Relaxed structures: Fm-3m Pt(110) on I4/mmm Y2BiO2(101)

5 cells of Pt(110) on 2 of Y2BiO2(101), with [001] along [010]; the film is strained by +0.2% and −2.0% in the plane and +1.8% along its normal. The learned potential PET-MAD placed the film on the substrate, for up to three pairs of terminations. DFT then relaxed up to 6 Å on each side of the interface, with the rest of the substrate held and the rest of the film rigid, and the same atoms of each slab alone.

The interface (Bi8O16Pt45Y16), relaxed in r2SCAN+rVV10:
85
Lattice="3.8552 0 0 0 13.9448 0 0 0 40.32" pbc="T T F"
O 3.852 0.624 6.814
O 1.924 7.597 6.814
Y 1.923 1.561 7.265
Y 3.851 8.534 7.265
Y 1.925 6.002 8.456
Y 3.852 12.975 8.456
O 1.924 0.056 8.729
O 3.852 7.028 8.729
Bi 3.842 3.346 9.354
Bi 1.914 10.319 9.354
O 1.926 6.5 10.574
O 3.853 13.472 10.574
Y 1.925 0.586 10.97
Y 3.852 7.558 10.97
Y 1.928 4.825 12.108
Y 0 11.798 12.108
O 0 5.884 12.413
O 1.928 12.857 12.413
Bi 0 2.132 13.339
Bi 1.928 9.104 13.339
O 1.928 5.351 14.265
O 0 12.324 14.265
Y 0 6.41 14.57
Y 1.928 13.383 14.57
Y 1.929 3.668 15.715
Y 0.001 10.747 15.946
O 0.001 4.719 15.956
O 1.928 11.811 16.241
Bi 3.853 1.007 17.253
Bi 1.931 8.116 17.304
O 1.929 4.394 17.798
Y 0.002 5.415 18.004
O 0.001 11.183 18.219
Y 1.929 12.217 18.451
Y 1.931 3.102 19.611
O 0.003 3.992 19.618
Y 0.002 9.706 20.079
O 1.929 10.746 20.145
Bi 0.014 0.581 20.899
Bi 0.017 6.402 21.016
Pt 1.943 2.191 22.331
Pt 1.944 7.919 22.253
Pt 1.945 10.62 22.307
Pt 1.943 4.969 22.362
Pt 1.943 13.299 22.361
Pt 0.015 3.587 23.69
Pt 0.016 9.198 23.681
Pt 0.016 11.986 23.729
Pt 0.016 0.816 23.843
Pt 0.016 6.411 23.834
Pt 1.943 10.588 25.09
Pt 1.943 2.22 25.194
Pt 1.943 4.987 25.19
Pt 1.943 7.82 25.162
Pt 1.943 13.362 25.207
Pt 0.016 9.199 26.543
Pt 0.016 0.816 26.609
Pt 0.016 3.612 26.555
Pt 0.016 6.415 26.585
Pt 0.016 11.963 26.565
Pt 1.943 2.216 27.988
Pt 1.943 5.005 27.988
Pt 1.943 7.794 27.988
Pt 1.943 10.583 27.988
Pt 1.943 13.372 27.988
Pt 0.015 0.822 29.377
Pt 0.015 3.61 29.377
Pt 0.015 6.399 29.377
Pt 0.015 9.188 29.377
Pt 0.015 11.977 29.377
Pt 1.943 2.216 30.794
Pt 1.943 5.005 30.794
Pt 1.943 7.794 30.794
Pt 1.943 10.583 30.794
Pt 1.943 13.372 30.794
Pt 0.019 0.821 32.29
Pt 0.019 3.61 32.29
Pt 0.019 6.399 32.29
Pt 0.019 9.188 32.29
Pt 0.019 11.977 32.29
Pt 1.948 2.214 33.516
Pt 1.948 5.003 33.516
Pt 1.948 7.792 33.516
Pt 1.948 10.581 33.516
Pt 1.948 13.37 33.516

The strained slab of Fm-3m Pt(110) alone (Pt45), relaxed in r2SCAN+rVV10:
45
Lattice="3.8552 0 0 0 13.9448 0 0 0 25.6" pbc="T T F"
Pt 1.949 2.224 7.319
Pt 1.949 5.013 7.319
Pt 1.949 7.802 7.319
Pt 1.949 10.591 7.319
Pt 1.949 13.38 7.319
Pt 0.022 0.829 8.538
Pt 0.022 3.618 8.538
Pt 0.022 6.407 8.538
Pt 0.022 9.196 8.538
Pt 0.022 11.985 8.538
Pt 1.948 2.224 10.027
Pt 1.948 5.013 10.027
Pt 1.948 7.801 10.027
Pt 1.948 10.59 10.027
Pt 1.948 13.379 10.027
Pt 0.021 0.829 11.401
Pt 0.021 3.618 11.401
Pt 0.021 6.407 11.401
Pt 0.021 9.196 11.401
Pt 0.021 11.985 11.401
Pt 1.948 2.224 12.807
Pt 1.948 5.013 12.807
Pt 1.948 7.802 12.807
Pt 1.948 10.591 12.807
Pt 1.948 13.38 12.807
Pt 0.02 0.829 14.196
Pt 0.02 3.618 14.196
Pt 0.02 6.407 14.196
Pt 0.02 9.196 14.196
Pt 0.02 11.985 14.196
Pt 1.948 2.224 15.613
Pt 1.948 5.013 15.613
Pt 1.948 7.802 15.613
Pt 1.948 10.591 15.613
Pt 1.948 13.38 15.613
Pt 0.024 0.828 17.109
Pt 0.024 3.617 17.109
Pt 0.024 6.406 17.109
Pt 0.024 9.195 17.109
Pt 0.024 11.984 17.109
Pt 1.953 2.222 18.335
Pt 1.953 5.011 18.335
Pt 1.953 7.8 18.335
Pt 1.953 10.589 18.335
Pt 1.953 13.378 18.335

The interface (Bi8O16Pt45Y16), relaxed in r2SCAN+rVV10:
85
Lattice="3.8552 0 0 0 13.9448 0 0 0 40.32" pbc="T T F"
O 3.855 6.401 7.028
O 1.927 13.373 7.028
Y 1.929 5.435 7.085
Y 0.001 12.407 7.085
Bi 3.852 2.951 8.349
Bi 1.924 9.923 8.349
O 1.927 6.26 9.007
O 3.854 13.233 9.007
Y 1.925 0.347 9.169
Y 3.853 7.319 9.169
Y 1.927 4.755 10.659
Y 3.854 11.728 10.659
O 3.854 5.885 10.878
O 1.927 12.857 10.878
Bi 0 2.132 11.829
Bi 1.928 9.104 11.829
O 1.928 5.351 12.755
O 0 12.324 12.755
Y 0 6.41 13.06
Y 1.928 13.383 13.06
Y 1.928 3.76 14.303
Y 0 10.732 14.303
O 0 4.819 14.608
O 1.928 11.791 14.608
Bi 1.945 8.081 15.391
Bi 3.834 1.105 15.543
O 0.117 11.357 16.441
O 1.791 4.299 16.469
Y 3.725 5.365 16.734
Y 2.041 12.378 16.723
Y 0.248 9.675 17.906
Y 1.654 2.784 18.125
O 2.164 10.766 18.226
O 3.588 3.77 18.285
Bi 1.72 7.174 19.301
Bi 0.529 13.895 19.904
O 0.395 9.932 20.082
O 1.529 3.59 20.204
Y 3.387 4.687 20.326
Y 2.394 10.947 20.429
Pt 1.06 6.724 21.991
Pt 0.852 9.472 22.228
Pt 0.808 12.396 22.231
Pt 0.928 1.132 22.278
Pt 1.123 3.816 22.32
Pt 2.998 5.364 23.43
Pt 2.856 8.075 23.495
Pt 2.783 10.917 23.501
Pt 2.942 2.493 23.634
Pt 2.807 13.705 23.624
Pt 1.006 3.963 24.945
Pt 0.981 6.711 24.892
Pt 0.914 9.483 24.923
Pt 0.947 1.143 25.038
Pt 0.894 12.267 24.971
Pt 2.901 5.343 26.336
Pt 2.872 8.095 26.348
Pt 2.883 2.55 26.399
Pt 2.853 10.874 26.354
Pt 2.859 13.671 26.393
Pt 0.943 1.134 27.775
Pt 0.943 3.923 27.775
Pt 0.943 6.712 27.775
Pt 0.943 9.501 27.775
Pt 0.943 12.29 27.775
Pt 2.87 2.529 29.163
Pt 2.87 5.317 29.163
Pt 2.87 8.106 29.163
Pt 2.87 10.895 29.163
Pt 2.87 13.684 29.163
Pt 0.943 1.134 30.581
Pt 0.943 3.923 30.581
Pt 0.943 6.712 30.581
Pt 0.943 9.501 30.581
Pt 0.943 12.29 30.581
Pt 2.874 2.528 32.076
Pt 2.874 5.317 32.076
Pt 2.874 8.106 32.076
Pt 2.874 10.895 32.076
Pt 2.874 13.684 32.076
Pt 0.948 1.132 33.303
Pt 0.948 3.921 33.303
Pt 0.948 6.71 33.303
Pt 0.948 9.499 33.303
Pt 0.948 12.288 33.303

The interface (Bi8O16Pt45Y16), relaxed in r2SCAN+rVV10:
85
Lattice="3.8552 0 0 0 13.9448 0 0 0 40.32" pbc="T T F"
Bi 3.847 3.973 7.177
Bi 1.919 10.945 7.177
O 3.851 0.376 7.324
O 1.923 7.349 7.324
Y 1.92 1.336 7.595
Y 3.848 8.308 7.595
Y 1.924 5.921 8.984
Y 3.851 12.894 8.984
O 1.925 0.024 9.306
O 3.852 6.997 9.306
Bi 0.005 3.166 10.188
Bi 1.932 10.138 10.188
O 1.926 6.437 11.166
O 3.853 13.41 11.166
Y 1.923 0.524 11.482
Y 3.851 7.497 11.482
Y 1.928 4.825 12.7
Y 0 11.798 12.7
O 0 5.884 13.005
O 1.928 12.857 13.005
Bi 0 2.132 13.931
Bi 1.928 9.104 13.931
O 1.928 5.351 14.858
O 0 12.324 14.858
Y 0 6.41 15.162
Y 1.928 13.383 15.162
Y 2.01 3.821 16.444
Y 3.791 10.822 16.49
O 0.084 4.864 16.741
O 1.865 11.877 16.827
Bi 1.872 8.085 17.281
Bi 0.13 0.992 17.755
O 2.099 4.439 18.575
O 3.714 11.129 18.68
Y 0.181 5.449 18.926
Y 1.78 12.073 19.175
Y 3.626 9.149 19.82
Y 2.214 2.693 19.996
O 0.235 3.738 20.242
O 1.733 10.077 20.186
Pt 0.92 7.061 21.774
Pt 0.998 12.685 21.965
Pt 0.949 1.396 22.098
Pt 0.935 4.285 22.102
Pt 1.054 9.945 22.134
Pt 2.86 5.744 23.24
Pt 2.936 8.444 23.225
Pt 2.878 2.85 23.331
Pt 2.948 11.342 23.346
Pt 2.89 0.077 23.352
Pt 0.97 4.338 24.736
Pt 0.972 7.109 24.689
Pt 0.994 9.872 24.742
Pt 0.966 1.535 24.827
Pt 0.987 12.674 24.813
Pt 2.901 5.731 26.135
Pt 2.911 8.481 26.137
Pt 2.907 0.128 26.175
Pt 2.905 2.951 26.174
Pt 2.913 11.265 26.176
Pt 0.979 1.525 27.577
Pt 0.979 4.314 27.577
Pt 0.979 7.103 27.577
Pt 0.979 9.892 27.577
Pt 0.979 12.681 27.577
Pt 2.907 0.131 28.965
Pt 2.907 2.92 28.965
Pt 2.907 5.709 28.965
Pt 2.907 8.498 28.965
Pt 2.907 11.287 28.965
Pt 0.98 1.526 30.383
Pt 0.98 4.314 30.383
Pt 0.98 7.103 30.383
Pt 0.98 9.892 30.383
Pt 0.98 12.681 30.383
Pt 2.911 0.13 31.878
Pt 2.911 2.919 31.878
Pt 2.911 5.708 31.878
Pt 2.911 8.497 31.878
Pt 2.911 11.286 31.878
Pt 0.984 1.523 33.105
Pt 0.984 4.312 33.105
Pt 0.984 7.101 33.105
Pt 0.984 9.89 33.105
Pt 0.984 12.679 33.105
